Relaxed structures from a DFT study of Cl on O's site in amorphous InGaZnO4 of low density (5.24 g/cm³)

They can include metastable forms and reference structures, such as a clean host or a free molecule. Learned potentials proposed many of the starting structures, and made any amorphous part.

A periodic cell (ClGa24In24O95Zn24, charge +1), relaxed in r2SCAN:
168
Lattice="13.4749 0 0 0 13.4749 0 0 0 13.4749" pbc="T T T"
O 8.32 3.624 0.059
In 7.076 5.449 0.182
O 9.57 12.165 0.159
O 2.825 5.505 0.303
O 10.861 1.357 0.434
O 5.53 7.243 0.418
Zn 12.083 5.855 0.5
O 1.323 8.853 0.525
O 13.337 0.134 0.776
Zn 10.605 8.782 0.812
O 11.654 3.994 0.956
O 2.831 0.479 1.134
In 1.413 6.892 1.101
O 10.751 6.951 1.3
O 8.829 9.398 1.383
Zn 0.296 10.173 1.411
In 9.67 2.852 1.473
Cl 6.692 12.165 1.633
O 1.462 3.72 1.736
Ga 1.25 13.129 1.83
Zn 9.082 12.844 1.886
Zn 11.814 0.691 1.99
O 7.692 5.964 2.039
O 12.076 9.468 2.021
O 13.233 6.226 2.238
Zn 5.062 6.941 2.226
O 1.403 11.383 2.349
O 5.205 4.987 2.419
Zn 9.534 5.91 2.446
O 9.152 1.105 2.533
O 2.913 6.831 2.541
In 13.09 3.928 2.598
In 3.212 4.51 2.692
Ga 3.292 1.002 2.945
Ga 8.927 9.826 3.099
O 9.543 4.03 3.156
In 11.843 7.569 3.242
O 12.087 2.103 3.316
O 12.428 12.773 3.283
O 9.516 11.589 3.361
O 1.651 0.34 3.504
In 7.007 4.652 3.517
O 3.598 2.657 3.581
In 11.691 10.919 3.601
Ga 6.049 12.46 3.747
O 4.72 0.207 3.806
O 6.722 2.694 3.873
Zn 8.236 1.597 4.136
O 10.181 6.664 4.069
O 4.958 7.506 4.107
O 10.53 9.298 4.15
Ga 3.144 7.12 4.333
O 5.479 10.85 4.395
In 1.303 11.864 4.436
O 12.942 4.325 4.615
O 7.973 9.27 4.554
Zn 5.125 2.105 4.662
O 2.813 5.337 4.736
O 13.421 10.229 4.66
In 10.861 3.352 4.77
O 7.407 13.168 4.888
In 12.436 0.546 4.994
O 7.687 5.682 5.215
O 12.808 7.384 5.186
In 6.097 8.769 5.204
O 2.224 8.304 5.337
Zn 9.184 12.216 5.276
O 9.288 2.277 5.554
Ga 0.451 8.763 5.624
Ga 9.442 6.146 5.736
Ga 9.483 9.201 5.706
Ga 12.517 5.682 5.844
O 10.741 13.129 5.844
Ga 4.504 11.185 5.918
O 2.783 11.686 5.895
O 0.429 12.956 6.028
O 10.824 5.002 6.123
O 12.113 2.143 6.264
Zn 0.248 3.162 6.342
Ga 3.116 4.557 6.341
O 5.437 1.453 6.511
O 4.944 4.304 6.519
Ga 6.703 0.136 6.607
O 4.616 9.475 6.589
O 9.408 10.751 6.647
O 2.208 2.949 6.685
O 9.777 7.756 6.68
In 6.657 5.557 7.049
O 6.773 7.798 7.027
O 5.716 12.091 6.997
In 10.074 1.192 7.103
O 0.034 4.929 7.165
Zn 2.828 8.774 7.154
O 0.885 9.191 7.386
In 1.829 12.674 7.52
O 8.15 0.301 7.685
Ga 5.522 2.891 7.652
O 7.191 3.504 7.822
O 2.665 5.606 7.827
O 8.703 5.7 7.796
Zn 8.55 7.592 8.189
Zn 5.542 8.65 8.231
Zn 10.053 10.936 8.403
Ga 2.573 2.432 8.452
O 10.108 2.837 8.516
Ga 8.751 4.062 8.636
Ga 1.026 5.13 8.672
O 3.651 8.281 8.816
O 3.509 11.726 8.753
Ga 5.327 11.786 8.788
O 2.199 0.711 8.903
O 4.302 2.842 9.043
O 5.942 5.986 9.025
O 10.358 0.139 9.105
In 0.122 9.851 9.102
O 0.677 11.88 9.216
In 3.945 6.286 9.324
O 1.371 3.455 9.404
O 5.976 10.147 9.383
O 11.679 10.692 9.443
Zn 12.316 12.807 9.517
Ga 8.327 13.236 9.483
O 12.687 1.243 9.628
O 0.344 6.461 9.648
O 8.647 8.635 9.737
O 6.384 12.981 9.663
Ga 10.981 1.847 9.779
O 8.782 11.452 9.773
Ga 7.614 10.113 10.208
O 8.348 4.363 10.398
In 2.528 12.474 10.442
Zn 0.583 2.105 10.575
Zn 6.985 5.764 10.641
Zn 3.708 9.129 10.614
O 3.279 5.177 10.913
O 13.433 8.954 11.036
Zn 5.725 0.49 11.116
O 8.384 0.613 11.177
In 4.554 3.496 11.155
O 5.032 7.871 11.174
Ga 0.671 7.018 11.282
O 2.583 10.519 11.29
O 6.149 2.255 11.481
O 10.482 2.279 11.491
In 8.184 2.742 11.646
Zn 9.092 8.096 11.559
In 11.82 10.406 11.584
O 11.846 12.61 11.611
O 2.289 7.812 11.717
O 4.027 13.347 11.705
O 1.367 0.175 11.839
O 7.46 9.827 12.035
O 5.74 5.017 12.107
O 7.842 6.818 12.125
O 0.116 2.962 12.205
In 10.098 0.188 12.317
Ga 1.424 9.517 12.289
O 3.08 2.629 12.409
O 10.372 9.259 12.413
In 4.077 6.493 12.46
Zn 6.406 8.289 12.512
Ga 13.407 12.803 12.631
Ga 2.935 0.854 12.799
O 0.169 6.114 12.825
Zn 11.859 2.773 12.88
O 0.061 10.94 12.865
In 1.601 4.007 13.079
Zn 8.629 10.581 13.309

A periodic cell (ClGa24In24O95Zn24, charge +1), relaxed in HSE06:
168
Lattice="13.4749 0 0 0 13.4749 0 0 0 13.4749" pbc="T T T"
O 8.371 3.624 0.028
O 9.513 12.195 0.148
In 7.121 5.437 0.154
O 2.738 5.529 0.239
O 5.505 7.219 0.401
O 10.903 1.338 0.455
Zn 12.008 5.872 0.485
O 1.391 8.847 0.511
O 13.403 0.068 0.789
Zn 10.588 8.785 0.817
O 11.687 3.99 0.902
O 2.878 0.435 1.145
In 1.339 6.88 1.068
O 10.691 6.956 1.326
O 8.822 9.426 1.387
Zn 0.323 10.123 1.407
In 9.695 2.845 1.453
Cl 6.651 12.119 1.636
O 1.444 3.724 1.787
Ga 1.318 13.057 1.833
Zn 9.04 12.876 1.882
Zn 11.928 0.693 1.982
O 7.671 5.824 2.041
O 12.09 9.446 2.033
O 13.181 6.22 2.233
Zn 4.921 6.967 2.173
O 1.407 11.329 2.39
O 8.998 1.159 2.458
O 5.073 5.034 2.488
Zn 9.505 5.869 2.493
O 2.815 6.808 2.546
In 13.034 3.945 2.583
In 3.125 4.5 2.811
Ga 3.309 0.984 2.953
O 9.795 4.017 3.116
Ga 8.914 9.862 3.098
In 11.796 7.554 3.234
O 12.148 2.077 3.325
O 9.515 11.617 3.345
O 12.429 12.755 3.314
O 1.689 0.287 3.498
O 3.581 2.636 3.604
In 6.815 4.74 3.575
In 11.703 10.905 3.585
O 4.756 0.222 3.796
Ga 6.065 12.459 3.757
O 6.702 2.783 3.936
Zn 8.223 1.682 4.115
O 10.113 6.725 4.077
O 4.904 7.57 4.06
O 10.508 9.328 4.133
Ga 3.106 7.152 4.318
O 5.472 10.866 4.411
O 7.95 9.291 4.541
In 1.294 11.854 4.462
O 12.975 4.333 4.602
Zn 5.125 2.084 4.673
O 13.395 10.252 4.708
In 10.918 3.335 4.789
O 2.812 5.376 4.79
O 7.41 13.179 4.894
In 12.437 0.532 5.013
O 7.666 5.686 5.224
O 12.791 7.389 5.16
In 6.075 8.778 5.18
O 2.191 8.316 5.336
Zn 9.2 12.23 5.261
O 9.326 2.272 5.53
Ga 0.421 8.765 5.63
Ga 9.437 6.15 5.736
Ga 9.465 9.204 5.684
Ga 12.531 5.688 5.825
Ga 4.499 11.191 5.932
O 2.783 11.703 5.911
O 10.744 13.146 5.869
O 0.45 12.979 6.034
O 10.838 5.021 6.088
O 12.146 2.148 6.254
Zn 0.28 3.181 6.316
Ga 3.125 4.592 6.389
O 5.456 1.464 6.528
Ga 6.71 0.137 6.61
O 4.949 4.342 6.557
O 4.601 9.474 6.569
O 9.422 10.753 6.621
O 2.24 2.973 6.696
O 9.764 7.77 6.668
O 6.759 7.803 6.995
O 5.71 12.104 7.003
In 10.056 1.199 7.098
O 0.065 4.952 7.136
In 6.673 5.572 7.069
Zn 2.812 8.755 7.154
O 0.856 9.145 7.4
In 1.845 12.703 7.524
O 8.149 0.316 7.695
Ga 5.535 2.906 7.655
O 7.197 3.526 7.83
O 8.722 5.701 7.786
O 2.669 5.639 7.863
Zn 8.558 7.6 8.175
Zn 5.541 8.671 8.204
Zn 10.064 10.97 8.375
Ga 2.598 2.438 8.456
O 10.108 2.83 8.513
Ga 8.764 4.068 8.631
Ga 1.016 5.155 8.665
O 3.668 8.263 8.799
O 3.529 11.748 8.76
Ga 5.345 11.793 8.796
O 2.219 0.721 8.898
O 4.324 2.84 9.05
O 5.976 6.011 9.03
O 10.367 0.138 9.089
In 0.107 9.887 9.075
O 0.694 11.889 9.196
In 3.986 6.285 9.335
O 1.388 3.479 9.374
O 5.999 10.152 9.361
O 11.684 10.718 9.437
Zn 12.333 12.818 9.531
Ga 8.34 13.232 9.486
O 12.681 1.255 9.648
O 0.245 6.399 9.672
O 8.639 8.619 9.739
O 8.786 11.446 9.749
O 6.409 12.97 9.678
Ga 10.968 1.833 9.774
Ga 7.626 10.108 10.196
O 8.367 4.346 10.395
In 2.549 12.455 10.444
Zn 0.541 2.207 10.534
Zn 7 5.745 10.65
Zn 3.669 9.089 10.601
O 3.349 5.141 10.895
O 13.425 8.983 10.987
Zn 5.761 0.462 11.147
O 8.434 0.618 11.17
In 4.59 3.468 11.169
O 5 7.839 11.176
Ga 0.602 7.039 11.264
O 2.583 10.507 11.286
O 6.181 2.236 11.48
O 10.51 2.263 11.495
In 8.206 2.731 11.64
Zn 9.099 8.104 11.557
In 11.824 10.393 11.568
O 11.863 12.595 11.633
O 2.249 7.795 11.653
O 4.063 13.303 11.707
O 1.419 0.09 11.88
O 7.461 9.811 12.02
O 5.763 4.993 12.125
O 7.848 6.819 12.133
O 0.173 2.946 12.232
In 10.125 0.189 12.338
Ga 1.423 9.497 12.269
In 4.065 6.458 12.45
O 10.39 9.258 12.411
O 3.151 2.574 12.453
Zn 6.385 8.272 12.491
Ga 13.436 12.754 12.639
Ga 2.977 0.79 12.807
O 0.048 6.268 12.83
Zn 11.884 2.77 12.861
O 0.049 10.894 12.865
In 1.675 3.891 13.16
Zn 8.587 10.597 13.319

A periodic cell (ClGa24In24O95Zn24, charge -1), relaxed in r2SCAN:
168
Lattice="13.4749 0 0 0 13.4749 0 0 0 13.4749" pbc="T T T"
O 8.383 3.71 0.116
O 2.848 5.438 0.189
In 7.147 5.471 0.156
O 10.742 1.264 0.276
Zn 12.025 5.875 0.257
O 5.537 7.275 0.406
O 1.394 8.779 0.446
O 11.64 4.029 0.702
Zn 10.534 8.855 0.782
O 13.39 0.141 0.902
In 1.455 6.808 0.977
O 2.874 0.371 1.156
O 10.741 6.962 1.156
Cl 6.298 11.897 1.21
O 8.889 9.711 1.309
Zn 0.325 10.086 1.27
In 9.788 2.819 1.49
O 1.484 3.658 1.616
O 10.89 12.219 1.928
Ga 1.308 13.089 1.94
Zn 11.789 0.492 2.039
O 7.653 6.107 2.034
O 13.252 6.12 2.041
O 12.138 9.321 2.006
Zn 5.215 6.876 2.222
Zn 9.16 12.937 2.159
O 8.633 1.224 2.334
In 13.046 3.871 2.332
O 5.271 4.911 2.401
Zn 9.528 6.008 2.364
O 2.912 6.723 2.466
O 1.055 11.357 2.451
In 3.254 4.428 2.592
O 11.675 2.267 2.826
Ga 3.534 0.83 2.891
In 11.988 7.473 3.038
O 9.464 4.128 3.13
Ga 8.722 10.031 3.055
In 11.928 11.016 3.321
O 3.687 2.551 3.445
In 7.148 4.666 3.476
O 8.219 11.786 3.485
O 1.951 0.157 3.59
O 5.099 0.223 3.631
Ga 6.379 12.366 3.688
O 10.188 7.011 3.894
O 12.675 12.876 3.924
Zn 8.107 1.59 4.132
O 4.962 7.498 4.063
O 10.28 10.073 4.149
Ga 3.164 7.053 4.242
O 6.803 2.92 4.407
O 13.039 4.205 4.394
O 7.958 8.985 4.361
O 5.587 10.889 4.482
Zn 5.138 2.114 4.642
In 10.963 3.21 4.643
In 1.155 11.937 4.642
O 2.853 5.26 4.655
O 13.402 10.182 4.717
O 12.915 7.289 4.999
O 7.813 5.779 5.15
In 6.093 8.787 5.177
O 7.337 13.377 5.167
O 9.624 1.785 5.298
O 2.262 8.206 5.309
Ga 9.564 6.27 5.523
Zn 8.866 12.119 5.469
Ga 12.625 5.572 5.613
Ga 0.488 8.693 5.57
Ga 9.396 9.254 5.581
In 12.165 0.139 5.767
O 10.871 5.012 5.796
Ga 4.529 11.207 5.95
O 2.829 11.806 5.956
O 12.296 2.123 6.063
Zn 0.441 3.076 6.108
Ga 3.166 4.595 6.301
O 9.904 7.827 6.534
O 0.365 12.691 6.508
O 5.216 1.571 6.576
O 2.345 2.941 6.643
O 4.985 4.519 6.6
O 4.616 9.477 6.588
O 10.417 12.806 6.559
O 8.946 10.613 6.712
Ga 6.465 0.251 6.756
O 0.093 4.839 6.968
In 6.809 5.666 6.993
O 6.873 7.861 6.959
Zn 2.871 8.668 7.13
O 5.616 12.146 7.143
In 9.592 1.254 7.255
O 0.909 9.082 7.356
Ga 5.573 3.048 7.625
O 7.293 3.569 7.678
O 2.615 5.648 7.749
In 1.999 12.668 7.73
O 8.819 5.782 7.82
O 7.769 0.554 7.997
Zn 8.746 7.697 8.11
Zn 10.058 11.395 8.141
Zn 5.628 8.559 8.242
Ga 2.661 2.479 8.447
O 10.101 2.92 8.438
Ga 0.967 5.115 8.538
Ga 8.763 4.166 8.681
O 3.712 8.199 8.79
O 3.547 11.71 8.929
Ga 5.371 11.722 8.936
O 2.224 0.807 9.031
O 4.367 2.981 9.041
O 6.006 6.131 8.964
In 0.097 9.941 8.964
O 10.134 0.27 9.173
In 3.98 6.168 9.225
O 1.362 3.476 9.308
O 11.699 10.873 9.323
O 6.041 10.065 9.39
O 0.786 11.861 9.417
O 0.227 6.395 9.534
O 12.587 1.205 9.59
O 8.809 11.481 9.663
Zn 12.355 12.799 9.658
Ga 8.263 13.265 9.709
Ga 10.891 1.885 9.802
O 8.659 8.57 9.755
O 6.388 12.795 9.991
Ga 7.72 10.109 10.178
Zn 0.574 2.069 10.419
O 8.193 4.369 10.388
Zn 6.979 5.89 10.636
Zn 3.776 9.069 10.567
In 2.566 12.372 10.653
O 3.344 5.138 10.867
O 0.019 8.982 10.892
Ga 0.661 7.008 11.125
In 4.635 3.476 11.202
O 5.114 7.875 11.197
O 10.456 2.712 11.332
Zn 5.787 0.461 11.36
O 8.44 0.645 11.372
O 2.764 10.443 11.431
In 11.846 10.395 11.496
O 6.217 2.248 11.563
O 2.291 7.752 11.585
Zn 9.148 8.146 11.604
In 8.299 2.773 11.724
O 11.8 12.562 11.725
O 4.043 13.34 11.818
O 1.359 0.084 11.962
O 7.603 9.848 12.034
O 0.127 2.831 12.115
O 5.772 5.043 12.108
O 7.871 6.864 12.143
Ga 1.457 9.45 12.204
O 10.654 9.025 12.336
O 3.114 2.604 12.413
In 4.128 6.488 12.417
Zn 6.46 8.358 12.537
Zn 11.792 2.669 12.728
O 0.181 6.095 12.676
Ga 2.902 0.849 12.846
O 0.1 10.887 12.842
Ga 13.354 12.774 12.755
In 9.789 13.134 12.75
In 1.578 3.966 12.948
Zn 8.289 11.025 13.438

A periodic cell (ClGa24In24O95Zn24, charge -1), relaxed in HSE06:
168
Lattice="13.4749 0 0 0 13.4749 0 0 0 13.4749" pbc="T T T"
O 8.4 3.703 0.099
O 2.784 5.455 0.126
In 7.181 5.468 0.125
O 10.748 1.272 0.274
Zn 11.976 5.895 0.253
O 5.518 7.252 0.385
O 1.445 8.772 0.459
O 11.631 4.043 0.709
Zn 10.542 8.878 0.787
O 13.412 0.099 0.92
In 1.412 6.795 0.953
O 2.887 0.356 1.176
O 10.713 6.985 1.175
Cl 6.287 11.893 1.2
O 8.889 9.723 1.319
Zn 0.361 10.054 1.306
In 9.788 2.82 1.494
O 1.485 3.669 1.67
Zn 11.802 0.503 2.025
O 7.634 6.06 2.014
O 13.226 6.125 2.046
O 12.15 9.324 2.032
O 10.893 12.235 1.964
Ga 1.329 13.058 1.959
Zn 5.171 6.86 2.196
Zn 9.151 12.933 2.154
O 8.653 1.23 2.332
In 13.027 3.899 2.334
Zn 9.508 6.008 2.377
O 5.223 4.919 2.479
O 2.853 6.675 2.462
O 1.103 11.331 2.473
In 3.228 4.42 2.692
O 11.689 2.28 2.822
Ga 3.535 0.819 2.908
In 11.967 7.474 3.037
O 9.48 4.124 3.123
Ga 8.71 10.038 3.06
In 11.917 11.018 3.338
O 3.671 2.534 3.475
In 7.118 4.674 3.482
O 8.209 11.79 3.478
O 1.962 0.135 3.603
O 5.11 0.222 3.62
Ga 6.38 12.365 3.696
O 10.177 7.014 3.898
O 12.696 12.853 3.943
O 4.913 7.561 4.013
Zn 8.121 1.607 4.126
O 10.267 10.075 4.147
Ga 3.135 7.078 4.218
O 6.796 2.918 4.367
O 13.031 4.225 4.387
O 7.941 9.01 4.373
O 5.582 10.896 4.481
Zn 5.149 2.099 4.643
In 10.971 3.211 4.637
O 2.856 5.292 4.692
O 13.39 10.188 4.731
In 1.158 11.921 4.652
O 12.893 7.298 4.995
O 7.804 5.767 5.15
In 6.072 8.78 5.155
O 7.343 13.375 5.167
O 9.614 1.832 5.313
O 2.232 8.207 5.302
Ga 9.555 6.267 5.516
Zn 8.881 12.127 5.468
Ga 12.61 5.583 5.609
Ga 0.465 8.695 5.574
Ga 9.387 9.26 5.58
In 12.202 0.138 5.771
O 10.865 5.014 5.784
Ga 4.529 11.207 5.946
O 12.317 2.117 6.03
O 2.83 11.795 5.959
Zn 0.445 3.104 6.089
Ga 3.171 4.618 6.329
O 9.885 7.826 6.521
O 0.384 12.686 6.517
O 10.439 12.839 6.537
O 5.239 1.578 6.577
O 2.35 2.968 6.647
O 4.986 4.531 6.62
O 4.605 9.476 6.566
O 8.986 10.628 6.71
Ga 6.473 0.249 6.753
O 6.843 7.848 6.933
O 0.098 4.865 6.954
In 6.813 5.667 6.997
Zn 2.856 8.666 7.119
O 5.604 12.158 7.139
In 9.594 1.254 7.243
O 0.886 9.074 7.363
Ga 5.572 3.053 7.629
O 7.287 3.576 7.682
In 2.025 12.667 7.723
O 2.62 5.669 7.771
O 8.818 5.776 7.817
O 7.781 0.549 7.983
Zn 8.757 7.687 8.109
Zn 10.082 11.423 8.146
Zn 5.618 8.592 8.212
Ga 2.666 2.476 8.439
O 10.095 2.91 8.431
Ga 0.962 5.145 8.525
Ga 8.764 4.159 8.671
O 3.72 8.192 8.77
O 3.561 11.708 8.937
Ga 5.381 11.728 8.933
O 2.263 0.798 8.982
O 4.371 2.967 9.042
O 6.02 6.111 8.963
In 0.094 9.957 8.956
O 10.132 0.271 9.151
In 4.008 6.175 9.224
O 1.369 3.498 9.278
O 11.721 10.888 9.332
O 6.073 10.079 9.357
O 0.81 11.86 9.409
O 0.18 6.371 9.547
O 12.578 1.224 9.616
O 8.68 8.58 9.742
O 8.819 11.489 9.662
Zn 12.43 12.808 9.697
Ga 8.272 13.268 9.699
Ga 10.869 1.873 9.795
O 6.402 12.806 9.975
Ga 7.735 10.113 10.162
Zn 0.481 2.225 10.401
O 8.208 4.348 10.382
Zn 6.985 5.86 10.632
Zn 3.72 9.024 10.564
In 2.583 12.347 10.656
O 3.404 5.117 10.844
O 0.007 9.006 10.87
Ga 0.605 7.032 11.119
In 4.656 3.456 11.199
O 5.081 7.848 11.187
O 10.464 2.715 11.321
Zn 5.803 0.444 11.368
O 8.471 0.651 11.359
O 2.75 10.428 11.432
In 11.856 10.389 11.492
O 6.233 2.235 11.553
O 2.255 7.748 11.551
Zn 9.148 8.158 11.592
In 8.309 2.767 11.72
O 11.835 12.542 11.739
O 4.068 13.3 11.819
O 1.403 0.008 12.01
O 7.595 9.836 12.014
O 5.785 5.018 12.121
O 7.873 6.863 12.13
O 0.142 2.863 12.155
Ga 1.451 9.437 12.216
O 10.644 9.056 12.338
O 3.163 2.553 12.44
In 4.129 6.455 12.405
Zn 6.438 8.34 12.507
Zn 11.779 2.698 12.732
O 0.09 6.226 12.687
Ga 13.383 12.726 12.781
In 9.8 13.146 12.75
Ga 2.938 0.79 12.861
O 0.092 10.843 12.865
In 1.644 3.866 13.03
Zn 8.271 11.009 13.429
